Relaxed structures from a DFT study of cyclo[CH2CH2CH2CHCH] adsorbed on Ir(211)

They can include metastable forms and reference structures, such as a clean host or a free molecule. Learned potentials proposed many of the starting structures, and made any amorphous part.

A slab (C5H8Ir72), relaxed in rev-vdW-DF2 with the first 36 atoms held:
85
Lattice="10.5678 0 0 -2.1136 10.3543 0 0 0 25" pbc="T T F"
Ir 9.511 0.863 6
Ir 7.397 2.589 6
Ir 5.284 4.314 6
Ir 3.17 6.04 6
Ir 1.057 7.766 6
Ir -1.057 9.492 6
Ir 3.523 0 6.788
Ir 1.409 1.726 6.788
Ir -0.705 3.451 6.788
Ir 7.75 5.177 6.788
Ir 5.636 6.903 6.788
Ir 3.523 8.629 6.788
Ir 5.988 0.863 7.575
Ir 3.875 2.589 7.575
Ir 1.761 4.314 7.575
Ir -0.352 6.04 7.575
Ir 8.102 7.766 7.575
Ir 5.988 9.492 7.575
Ir 0 0 8.363
Ir 8.454 1.726 8.363
Ir 6.341 3.451 8.363
Ir 4.227 5.177 8.363
Ir 2.114 6.903 8.363
Ir 0 8.629 8.363
Ir 2.466 0.863 9.151
Ir 0.352 2.589 9.151
Ir 8.806 4.314 9.151
Ir 6.693 6.04 9.151
Ir 4.579 7.766 9.151
Ir 2.466 9.492 9.151
Ir 7.045 0 9.938
Ir 4.932 1.726 9.938
Ir 2.818 3.451 9.938
Ir 0.705 5.177 9.938
Ir -1.409 6.903 9.938
Ir 7.045 8.629 9.938
Ir 9.496 0.842 10.719
Ir 7.383 2.569 10.717
Ir 5.267 4.293 10.718
Ir 3.159 6.017 10.718
Ir 1.042 7.749 10.715
Ir -1.077 9.471 10.715
Ir 1.389 1.705 11.455
Ir 9.846 3.427 11.459
Ir 7.732 5.152 11.456
Ir 5.622 6.877 11.455
Ir 3.504 8.601 11.456
Ir 1.389 10.331 11.453
Ir 6 0.869 12.254
Ir 3.871 2.604 12.263
Ir 1.745 4.338 12.288
Ir -0.35 6.044 12.254
Ir 8.133 7.751 12.294
Ir 6.004 9.492 12.261
Ir 2.114 6.907 13.121
Ir 0.014 8.636 13.124
Ir -2.109 10.352 13.146
Ir 8.456 1.725 13.153
Ir 6.344 3.451 13.151
Ir 4.226 5.18 13.151
Ir 2.461 0.843 13.776
Ir 0.343 2.554 13.771
Ir 8.79 4.289 13.769
Ir 6.666 6.018 13.773
Ir 4.567 7.756 13.778
Ir 2.465 9.487 13.775
Ir 4.876 1.657 14.5
Ir 2.771 3.358 14.5
Ir 9.086 6.881 14.546
Ir 6.974 8.551 14.502
Ir 4.879 10.28 14.504
Ir 0.683 5.111 14.577
H 1.067 8.229 16.153
C -0.067 6.338 16.253
H 2.792 6.529 16.325
H -1.214 6.506 16.415
C 0.378 5.015 16.681
C 0.867 7.39 16.837
H -0.341 4.223 16.909
C 2.13 6.589 17.206
H 2.355 4.39 17.412
C 1.605 5.185 17.558
H 0.386 7.808 17.741
H 2.7 7.053 18.022
H 1.285 5.14 18.617

A slab (C5H8Ir72), relaxed in rev-vdW-DF2 with the first 36 atoms held:
85
Lattice="10.5678 0 0 -2.1136 10.3543 0 0 0 25" pbc="T T F"
Ir 9.511 0.863 6
Ir 7.397 2.589 6
Ir 5.284 4.314 6
Ir 3.17 6.04 6
Ir 1.057 7.766 6
Ir -1.057 9.492 6
Ir 3.523 0 6.788
Ir 1.409 1.726 6.788
Ir -0.705 3.451 6.788
Ir 7.75 5.177 6.788
Ir 5.636 6.903 6.788
Ir 3.523 8.629 6.788
Ir 5.988 0.863 7.575
Ir 3.875 2.589 7.575
Ir 1.761 4.314 7.575
Ir -0.352 6.04 7.575
Ir 8.102 7.766 7.575
Ir 5.988 9.492 7.575
Ir 0 0 8.363
Ir 8.454 1.726 8.363
Ir 6.341 3.451 8.363
Ir 4.227 5.177 8.363
Ir 2.114 6.903 8.363
Ir 0 8.629 8.363
Ir 2.466 0.863 9.151
Ir 0.352 2.589 9.151
Ir 8.806 4.314 9.151
Ir 6.693 6.04 9.151
Ir 4.579 7.766 9.151
Ir 2.466 9.492 9.151
Ir 7.045 0 9.938
Ir 4.932 1.726 9.938
Ir 2.818 3.451 9.938
Ir 0.705 5.177 9.938
Ir -1.409 6.903 9.938
Ir 7.045 8.629 9.938
Ir 9.498 0.841 10.72
Ir 7.382 2.57 10.716
Ir 5.266 4.297 10.72
Ir 3.156 6.021 10.719
Ir 1.042 7.748 10.722
Ir -1.073 9.474 10.719
Ir 1.391 1.7 11.457
Ir 9.842 3.423 11.455
Ir 7.726 5.151 11.455
Ir 5.614 6.88 11.457
Ir 3.505 8.601 11.455
Ir 1.386 10.332 11.455
Ir 5.998 0.875 12.255
Ir 3.888 2.595 12.265
Ir 1.764 4.319 12.255
Ir -0.347 6.046 12.253
Ir 8.106 7.77 12.255
Ir 5.992 9.506 12.265
Ir 8.454 1.725 13.133
Ir 6.34 3.451 13.133
Ir 2.115 6.902 13.149
Ir -0.002 8.63 13.149
Ir 4.225 5.174 13.15
Ir 8.452 10.352 13.15
Ir 2.451 0.853 13.784
Ir 0.336 2.573 13.777
Ir 8.798 4.303 13.775
Ir 6.681 6.021 13.777
Ir 4.572 7.75 13.783
Ir 2.446 9.467 13.771
Ir 4.88 1.628 14.54
Ir 2.741 3.392 14.499
Ir 0.643 5.102 14.501
Ir 9.098 6.827 14.501
Ir 7.003 8.541 14.499
Ir 4.846 10.283 14.541
C 7.036 0.96 16.396
H 8.031 1.43 16.394
C 5.875 1.91 16.395
H 6.138 2.978 16.392
H 2.635 9.706 16.978
H 3.853 1.637 17.295
H 5.052 9.279 17.297
C 4.918 1.454 17.508
C 4.663 10.286 17.509
C 3.146 10.33 17.732
H 7.302 0.292 18.415
H 5.166 2.041 18.414
H 2.848 9.967 18.725

A slab (C5H8Ir72), relaxed in rev-vdW-DF2 with the first 36 atoms held:
85
Lattice="10.5678 0 0 -2.1136 10.3543 0 0 0 25" pbc="T T F"
Ir 9.511 0.863 6
Ir 7.397 2.589 6
Ir 5.284 4.314 6
Ir 3.17 6.04 6
Ir 1.057 7.766 6
Ir -1.057 9.492 6
Ir 3.523 0 6.788
Ir 1.409 1.726 6.788
Ir -0.705 3.451 6.788
Ir 7.75 5.177 6.788
Ir 5.636 6.903 6.788
Ir 3.523 8.629 6.788
Ir 5.988 0.863 7.575
Ir 3.875 2.589 7.575
Ir 1.761 4.314 7.575
Ir -0.352 6.04 7.575
Ir 8.102 7.766 7.575
Ir 5.988 9.492 7.575
Ir 0 0 8.363
Ir 8.454 1.726 8.363
Ir 6.341 3.451 8.363
Ir 4.227 5.177 8.363
Ir 2.114 6.903 8.363
Ir 0 8.629 8.363
Ir 2.466 0.863 9.151
Ir 0.352 2.589 9.151
Ir 8.806 4.314 9.151
Ir 6.693 6.04 9.151
Ir 4.579 7.766 9.151
Ir 2.466 9.492 9.151
Ir 7.045 0 9.938
Ir 4.932 1.726 9.938
Ir 2.818 3.451 9.938
Ir 0.705 5.177 9.938
Ir -1.409 6.903 9.938
Ir 7.045 8.629 9.938
Ir 9.494 0.843 10.716
Ir 7.383 2.566 10.719
Ir 5.269 4.299 10.72
Ir 3.151 6.021 10.718
Ir 1.041 7.745 10.719
Ir -1.072 9.473 10.719
Ir 1.389 1.701 11.455
Ir 9.846 3.427 11.453
Ir 7.729 5.15 11.456
Ir 5.615 6.881 11.457
Ir 3.502 8.606 11.454
Ir 1.388 10.331 11.457
Ir 5.973 0.884 12.28
Ir 3.884 2.596 12.259
Ir 1.79 4.299 12.287
Ir -0.338 6.043 12.26
Ir 8.111 7.77 12.254
Ir 5.984 9.505 12.258
Ir 8.459 1.731 13.148
Ir 6.341 3.452 13.129
Ir 4.237 5.187 13.137
Ir 2.117 6.91 13.149
Ir 0 8.626 13.154
Ir 8.448 10.351 13.15
Ir 2.433 0.829 13.765
Ir 0.325 2.567 13.769
Ir 8.796 4.306 13.777
Ir 6.691 6.034 13.778
Ir 4.572 7.753 13.778
Ir 2.454 9.472 13.775
Ir 2.736 3.424 14.544
Ir 0.638 5.1 14.5
Ir 9.105 6.828 14.504
Ir 6.986 8.56 14.499
Ir 4.887 10.275 14.498
Ir 4.906 1.65 14.573
C 3.864 2.486 16.32
H 3.443 3.578 16.318
H 5.943 3.289 16.433
C 5.304 2.405 16.521
H 2.303 0.998 16.797
H 2.246 10.07 16.92
C 3.169 1.5 17.254
H 6.488 0.785 17.418
C 5.579 1.379 17.605
C 4.294 0.53 17.661
H 2.798 2.063 18.131
H 4.124 0.076 18.646
H 5.734 1.92 18.559

A slab (C5H8Ir72), relaxed in rev-vdW-DF2 with the first 36 atoms held:
85
Lattice="10.5678 0 0 -2.1136 10.3543 0 0 0 25" pbc="T T F"
Ir 9.511 0.863 6
Ir 7.397 2.589 6
Ir 5.284 4.314 6
Ir 3.17 6.04 6
Ir 1.057 7.766 6
Ir -1.057 9.492 6
Ir 3.523 0 6.788
Ir 1.409 1.726 6.788
Ir -0.705 3.451 6.788
Ir 7.75 5.177 6.788
Ir 5.636 6.903 6.788
Ir 3.523 8.629 6.788
Ir 5.988 0.863 7.575
Ir 3.875 2.589 7.575
Ir 1.761 4.314 7.575
Ir -0.352 6.04 7.575
Ir 8.102 7.766 7.575
Ir 5.988 9.492 7.575
Ir 0 0 8.363
Ir 8.454 1.726 8.363
Ir 6.341 3.451 8.363
Ir 4.227 5.177 8.363
Ir 2.114 6.903 8.363
Ir 0 8.629 8.363
Ir 2.466 0.863 9.151
Ir 0.352 2.589 9.151
Ir 8.806 4.314 9.151
Ir 6.693 6.04 9.151
Ir 4.579 7.766 9.151
Ir 2.466 9.492 9.151
Ir 7.045 0 9.938
Ir 4.932 1.726 9.938
Ir 2.818 3.451 9.938
Ir 0.705 5.177 9.938
Ir -1.409 6.903 9.938
Ir 7.045 8.629 9.938
Ir 9.496 0.844 10.716
Ir 7.378 2.572 10.718
Ir 5.27 4.295 10.719
Ir 3.155 6.022 10.723
Ir 1.041 7.748 10.719
Ir -1.069 9.469 10.718
Ir 1.387 1.696 11.457
Ir 9.839 3.423 11.457
Ir 7.728 5.155 11.456
Ir 5.619 6.876 11.455
Ir 3.5 8.606 11.455
Ir 1.392 10.328 11.456
Ir 6.004 0.869 12.267
Ir 3.879 2.593 12.256
Ir 1.766 4.319 12.255
Ir -0.349 6.044 12.255
Ir 8.105 7.782 12.266
Ir 5.998 9.503 12.258
Ir 8.449 1.721 13.129
Ir 4.23 5.177 13.148
Ir 2.113 6.905 13.148
Ir 8.451 10.348 13.128
Ir 6.341 3.45 13.152
Ir -0.002 8.628 13.152
Ir 2.451 0.846 13.775
Ir 0.344 2.578 13.78
Ir 8.794 4.296 13.775
Ir 6.689 6.026 13.783
Ir 4.561 7.743 13.771
Ir 2.453 9.485 13.783
Ir 4.855 1.668 14.501
Ir 2.76 3.377 14.501
Ir 0.643 5.105 14.501
Ir 9.117 6.816 14.501
Ir 6.963 8.555 14.552
Ir 4.876 10.259 14.552
H 10.151 1.627 15.811
C 7.842 -0.001 16.493
H 7.897 2.219 16.478
C 6.885 9.404 16.494
H -1.516 9.885 16.486
C 9.873 1.291 16.837
C 8.349 1.357 16.993
H 6.684 8.445 17.01
H 4.828 9.973 17.011
C 8.117 10.163 16.997
H -0.157 1.947 17.535
H 8.08 1.446 18.063
H 8.251 9.919 18.068

A slab (C5H8Ir72), relaxed in rev-vdW-DF2 with the first 36 atoms held:
85
Lattice="10.5678 0 0 -2.1136 10.3543 0 0 0 25" pbc="T T F"
Ir 9.511 0.863 6
Ir 7.397 2.589 6
Ir 5.284 4.314 6
Ir 3.17 6.04 6
Ir 1.057 7.766 6
Ir -1.057 9.492 6
Ir 3.523 0 6.788
Ir 1.409 1.726 6.788
Ir -0.705 3.451 6.788
Ir 7.75 5.177 6.788
Ir 5.636 6.903 6.788
Ir 3.523 8.629 6.788
Ir 5.988 0.863 7.575
Ir 3.875 2.589 7.575
Ir 1.761 4.314 7.575
Ir -0.352 6.04 7.575
Ir 8.102 7.766 7.575
Ir 5.988 9.492 7.575
Ir 0 0 8.363
Ir 8.454 1.726 8.363
Ir 6.341 3.451 8.363
Ir 4.227 5.177 8.363
Ir 2.114 6.903 8.363
Ir 0 8.629 8.363
Ir 2.466 0.863 9.151
Ir 0.352 2.589 9.151
Ir 8.806 4.314 9.151
Ir 6.693 6.04 9.151
Ir 4.579 7.766 9.151
Ir 2.466 9.492 9.151
Ir 7.045 0 9.938
Ir 4.932 1.726 9.938
Ir 2.818 3.451 9.938
Ir 0.705 5.177 9.938
Ir -1.409 6.903 9.938
Ir 7.045 8.629 9.938
Ir 9.496 0.844 10.714
Ir 7.383 2.567 10.722
Ir 5.266 4.294 10.722
Ir 3.153 6.02 10.715
Ir 1.043 7.748 10.718
Ir -1.071 9.475 10.719
Ir 1.393 1.701 11.457
Ir 9.845 3.426 11.452
Ir 7.731 5.154 11.451
Ir 5.616 6.879 11.452
Ir 3.502 8.607 11.456
Ir 1.39 10.331 11.46
Ir 5.976 0.882 12.282
Ir 3.893 2.577 12.296
Ir 1.779 4.307 12.267
Ir -0.345 6.048 12.253
Ir 8.112 7.77 12.251
Ir 5.989 9.502 12.252
Ir 8.454 1.729 13.149
Ir 6.345 3.457 13.129
Ir 4.234 5.182 13.14
Ir 2.114 6.899 13.145
Ir 8.45 10.352 13.145
Ir 0 8.629 13.151
Ir 2.439 0.845 13.778
Ir 0.327 2.571 13.773
Ir 8.792 4.304 13.774
Ir 6.687 6.027 13.773
Ir 4.569 7.741 13.774
Ir 2.458 9.463 13.774
Ir 2.733 3.423 14.502
Ir 0.63 5.109 14.495
Ir 9.098 6.827 14.503
Ir 6.986 8.552 14.496
Ir 4.905 10.249 14.485
Ir 4.903 1.675 14.584
H 2.983 3.671 16.419
H 5.269 4.513 16.437
H 6.751 2.203 16.482
C 5.666 2.339 16.495
C 4.746 1.266 16.725
H 5.067 0.238 16.908
H 2.572 1.363 17.133
C 5.1 3.627 17.067
C 3.616 3.311 17.304
C 3.53 1.788 17.466
H 5.603 3.815 18.035
H 3.164 3.876 18.133
H 3.649 1.524 18.535
